Relaxed crystal structures

WPd2 (Immm), relaxed in r2SCAN:
{"group": "Immm", "cell": {"a": 2.754, "b": 3.937, "c": 8.206}, "sites": [["W", "2a", 0, 0, 0], ["Pd", "4i", 0, 0, 0.3349]]}

TaPd2 (Immm), relaxed in LDA:
{"group": "Immm", "cell": {"a": 2.817, "b": 3.823, "c": 8.303}, "sites": [["Ta", "2a", 0, 0, 0], ["Pd", "4i", 0, 0, 0.3345]]}

TiPd2 (Immm), relaxed in r2SCAN:
{"group": "Immm", "cell": {"a": 3.076, "b": 3.424, "c": 8.645}, "sites": [["Ti", "2a", 0, 0, 0], ["Pd", "4i", 0, 0, 0.3422]]}
